Relaxed structures: Cmcm YGe(010) on Fm-3m Cu(111)

2 cells of YGe(010) on 6 of Cu(111), with [100] along [1-21]; the film is strained by +2.2% and −4.0% in the plane and +0.4% along its normal. The learned potential PET-MAD placed the film on the substrate, for up to three pairs of terminations. DFT then relaxed up to 6 Å on each side of the interface, with the rest of the substrate held and the rest of the film rigid, and the same atoms of each slab alone.

The interface (36 Cu, 12 Ge and 12 Y atoms), relaxed in r2SCAN+rVV10:
60
Lattice="0 4.3716 0 -7.5718 0 0 0 0 40.32" pbc="T T F"
Cu -6.309 0.724 7.005
Cu -3.785 0.724 7.005
Cu -1.261 0.724 7.005
Cu -5.047 2.909 7.005
Cu -2.523 2.909 7.005
Cu 0.001 2.909 7.005
Cu -5.048 1.452 9.033
Cu -2.524 1.452 9.033
Cu 0 1.452 9.033
Cu -6.31 3.638 9.033
Cu -3.786 3.638 9.033
Cu -1.262 3.638 9.033
Cu -7.567 0.002 11.065
Cu -5.043 0.002 11.065
Cu -2.519 0.002 11.065
Cu -6.305 2.188 11.065
Cu -3.781 2.188 11.065
Cu -1.257 2.188 11.065
Cu -6.296 0.742 13.113
Cu -3.786 0.743 13.113
Cu -1.257 0.737 13.111
Cu -7.567 2.93 13.12
Cu -5.042 2.935 13.093
Cu -2.517 2.93 13.116
Cu -7.566 1.436 15.141
Cu -2.516 1.443 15.143
Cu -5.041 1.484 15.137
Cu -3.788 3.648 15.15
Cu -6.293 3.645 15.156
Cu -1.257 3.621 15.2
Cu -5.036 0.092 17.176
Cu -1.25 2.071 17.219
Cu -6.311 2.208 17.207
Cu -3.774 2.232 17.21
Cu -7.553 4.313 17.236
Cu -2.531 4.337 17.228
Ge -7.014 1.126 19.304
Ge -3.21 1.114 19.303
Y -5.111 3.28 19.712
Y -1.325 3.331 19.737
Y -7.001 1.121 22.138
Y -3.217 1.12 22.138
Ge -5.109 3.306 22.771
Ge -1.323 3.306 22.781
Ge -7.002 3.306 24.554
Ge -3.216 3.306 24.554
Y -5.109 1.121 25.136
Y -1.323 1.121 25.136
Y -7.002 3.306 27.526
Y -3.216 3.306 27.526
Ge -5.109 1.12 28.108
Ge -1.323 1.12 28.108
Ge -7.002 1.121 29.887
Ge -3.216 1.121 29.887
Y -5.11 3.305 30.497
Y -1.324 3.305 30.497
Y -7.008 1.12 33.078
Y -3.222 1.12 33.078
Ge -5.115 3.305 33.338
Ge -1.329 3.305 33.338

The strained slab of Cmcm YGe(010) alone (12 Ge and 12 Y atoms), relaxed in r2SCAN+rVV10:
24
Lattice="0 4.3716 0 -7.5718 0 0 0 0 28" pbc="T T F"
Ge -6.999 1.119 6.999
Ge -3.213 1.119 6.999
Y -5.106 3.306 7.209
Y -1.32 3.305 7.21
Y -6.998 1.119 9.81
Y -3.212 1.119 9.81
Ge -5.105 3.305 10.453
Ge -1.319 3.305 10.453
Ge -6.998 3.305 12.224
Ge -3.212 3.305 12.224
Y -5.106 1.119 12.806
Y -1.32 1.119 12.806
Y -6.999 3.305 15.196
Y -3.213 3.305 15.196
Ge -5.106 1.119 15.778
Ge -1.32 1.119 15.778
Ge -6.999 1.12 17.557
Ge -3.213 1.12 17.557
Y -5.106 3.304 18.167
Y -1.321 3.304 18.167
Y -7.004 1.119 20.749
Y -3.218 1.119 20.749
Ge -5.111 3.304 21.008
Ge -1.325 3.304 21.008

The interface (36 Cu, 12 Ge and 12 Y atoms), relaxed in r2SCAN+rVV10:
60
Lattice="0 4.3716 0 -7.5718 0 0 0 0 40.32" pbc="T T F"
Cu -6.309 0.724 7.09
Cu -3.785 0.724 7.09
Cu -1.261 0.724 7.09
Cu -5.047 2.909 7.09
Cu -2.523 2.909 7.09
Cu 0.001 2.909 7.09
Cu -5.048 1.452 9.117
Cu -2.524 1.452 9.117
Cu 0 1.452 9.117
Cu -6.31 3.638 9.117
Cu -3.786 3.638 9.117
Cu -1.262 3.638 9.117
Cu -7.567 0.002 11.15
Cu -5.043 0.002 11.15
Cu -2.519 0.002 11.15
Cu -6.305 2.188 11.15
Cu -3.781 2.188 11.15
Cu -1.257 2.188 11.15
Cu -3.779 0.746 13.223
Cu -6.309 0.757 13.223
Cu -1.248 0.754 13.225
Cu -7.566 2.921 13.173
Cu -5.03 2.921 13.178
Cu -2.525 2.921 13.18
Cu -6.288 3.61 15.164
Cu -3.775 3.612 15.217
Cu -1.268 3.608 15.175
Cu -7.561 1.507 15.333
Cu -5.052 1.466 15.291
Cu -2.503 1.459 15.29
Cu -7.555 4.248 17.085
Cu -5.077 4.27 17.189
Cu -2.48 4.271 17.212
Cu -3.776 2.099 17.361
Cu -1.261 2.084 17.609
Cu -6.289 2.082 17.656
Y -3.856 4.319 19.684
Y -0.068 4.314 19.697
Ge -5.752 2.13 20.3
Ge -1.956 2.129 20.278
Ge -3.852 2.129 22.108
Ge -0.07 2.13 22.106
Y -5.745 4.316 22.661
Y -1.963 4.316 22.661
Y -3.854 2.13 25.054
Y -0.068 2.13 25.054
Ge -5.747 4.316 25.636
Ge -1.961 4.316 25.636
Ge -3.854 4.316 27.445
Ge -0.068 4.316 27.445
Y -5.747 2.13 28.027
Y -1.961 2.13 28.027
Y -3.857 4.317 30.394
Y -0.071 4.317 30.394
Ge -5.752 2.132 31
Ge -1.966 2.132 31
Ge -3.86 2.136 32.827
Ge -0.074 2.136 32.827
Y -5.754 4.324 33.278
Y -1.968 4.324 33.278

The strained slab of Cmcm YGe(010) alone (12 Ge and 12 Y atoms), relaxed in r2SCAN+rVV10:
24
Lattice="0 4.3716 0 -7.5718 0 0 0 0 26.88" pbc="T T F"
Y -3.852 4.311 6.697
Y -0.066 4.311 6.697
Ge -5.745 2.125 7.124
Ge -1.959 2.125 7.125
Ge -3.852 2.124 8.985
Ge -0.066 2.124 8.985
Y -5.744 4.31 9.555
Y -1.958 4.31 9.555
Y -3.85 2.123 11.955
Y -0.064 2.123 11.955
Ge -5.742 4.308 12.537
Ge -1.956 4.308 12.537
Ge -3.849 4.309 14.346
Ge -0.063 4.309 14.346
Y -5.742 2.123 14.928
Y -1.957 2.123 14.928
Y -3.853 4.309 17.294
Y -0.067 4.309 17.294
Ge -5.748 2.124 17.901
Ge -1.962 2.124 17.901
Ge -3.856 2.129 19.727
Ge -0.07 2.129 19.727
Y -5.75 4.317 20.178
Y -1.964 4.317 20.178
